Relaxed crystal structures

La2Mn3CuGe4 (P-4m2), relaxed in r2SCAN:
{"group": "P-4m2", "cell": {"a": 4.229, "c": 10.821}, "sites": [["La", "2g", 0, 0.5, 0.2557], ["Mn", "1a", 0, 0, 0], ["Mn", "1b", 0.5, 0.5, 0], ["Mn", "1c", 0.5, 0.5, 0.5], ["Cu", "1d", 0, 0, 0.5], ["Ge", "2g", 0, 0.5, 0.6233], ["Ge", "2g", 0, 0.5, 0.8665]]}
